Relaxed structures from a DFT study of rutile TiO2 with 2 Y for Ti and 1 O vacancy in 8 formula units; lowest arrangement found, (110) film clamped to the lattice of IrO2

They can include metastable forms, forms that only their symmetry keeps from distorting, and reference structures, such as a clean host or a free molecule. Many lattices were held, and may come from another functional. Learned potentials proposed many of the starting structures, and made any amorphous part.

A crystal, started in the rutile structure (Ti6Y2O15), relaxed in PBEsol while clamped as a (110) film:
{"group": "Cm", "cell": {"a": 9.097, "b": 12.643, "c": 5.979, "beta": 127.56}, "sites": [["O", "2a", 0.0859, 0, 0.252], ["O", "2a", 0.4189, 0.5, 0.6869], ["O", "2a", 0.4298, 0, 0.7241], ["O", "4b", 0.0988, 0.2434, 0.3247], ["O", "4b", 0.1866, 0.1043, 0.743], ["O", "4b", 0.2, 0.3919, 0.7255], ["O", "4b", 0.2553, 0.3898, 0.1998], ["O", "4b", 0.31, 0.1115, 0.2442], ["O", "4b", 0.4339, 0.2458, 0.7432], ["Ti", "2a", 0.1736, 0.5, 0.924], ["Ti", "2a", 0.174, 0, 0.9799], ["Ti", "4b", 0.2352, 0.1191, 0.4826], ["Ti", "4b", 0.2947, 0.3587, 0.5371], ["Y", "4b", 0.291, 0.2485, 0.0022]]}

A crystal, started in the rutile structure (Ti6Y2O15), relaxed in r2SCAN+rVV10 while clamped as a (110) film:
{"group": "Cm", "cell": {"a": 9.058, "b": 12.666, "c": 5.992, "beta": 127.69}, "sites": [["O", "2a", 0.0834, 0, 0.2522], ["O", "2a", 0.4192, 0.5, 0.6882], ["O", "2a", 0.4306, 0, 0.7249], ["O", "4b", 0.0988, 0.2426, 0.3245], ["O", "4b", 0.1873, 0.1044, 0.743], ["O", "4b", 0.1993, 0.3916, 0.7254], ["O", "4b", 0.2549, 0.3903, 0.2011], ["O", "4b", 0.3108, 0.1107, 0.245], ["O", "4b", 0.4361, 0.2466, 0.7423], ["Ti", "2a", 0.1754, 0, 0.9775], ["Ti", "2a", 0.1761, 0.5, 0.9258], ["Ti", "4b", 0.2354, 0.1185, 0.4821], ["Ti", "4b", 0.294, 0.3589, 0.5367], ["Y", "4b", 0.2875, 0.2486, 0.0015]]}

A crystal, started in the rutile structure (Ti6Y2O15), relaxed in LDA while clamped as a (110) film:
{"group": "Cm", "cell": {"a": 8.849, "b": 12.58, "c": 5.96, "beta": 127.73}, "sites": [["O", "2a", 0.0802, 0, 0.2449], ["O", "2a", 0.4143, 0.5, 0.6824], ["O", "2a", 0.429, 0, 0.7243], ["O", "4b", 0.1001, 0.2443, 0.3248], ["O", "4b", 0.1764, 0.1051, 0.7347], ["O", "4b", 0.2021, 0.3914, 0.7269], ["O", "4b", 0.2585, 0.39, 0.2023], ["O", "4b", 0.3116, 0.1111, 0.2447], ["O", "4b", 0.4374, 0.2422, 0.7487], ["Ti", "2a", 0.1735, 0, 0.984], ["Ti", "2a", 0.1815, 0.5, 0.9304], ["Ti", "4b", 0.2357, 0.1189, 0.4847], ["Ti", "4b", 0.3, 0.3578, 0.5395], ["Y", "4b", 0.2853, 0.2483, 0.9965]]}

A crystal, started in the rutile structure (15 O, 6 Ti and 2 Y atoms), relaxed in LDA while clamped as a (110) film:
23
Lattice="5.4313 4.3686 0.0532 4.2142 -4.214 0 -4.8228 -0.0773 -6.3166" pbc="T T T"
O -1.728 -1.607 -6.188
O 1.451 1.675 -6.203
Y 0.534 3.961 -6.249
Ti 1.744 -2.596 -4.844
O 1.132 -0.855 -4.476
O 3.756 0.6 -4.492
O -0.86 0.815 -4.533
Ti 2.88 2.316 -4.506
O 1.975 4.06 -4.542
O 1.556 1.613 -3.265
Ti 0.368 0.279 -3.156
Ti 4.97 0.698 -3.064
O 4.028 2.61 -3.074
O 1.14 -2.743 -3.013
O 5.944 -0.501 -1.855
O 3.358 -3.423 -1.77
O 1.255 -0.642 -1.75
O 3.704 0.563 -1.698
Ti 2.705 2.175 -1.504
Ti 1.979 -2.254 -1.292
O 5.607 -2.603 -0.141
Y 4.882 -0.221 0.016
O 3.557 2.739 -0.02
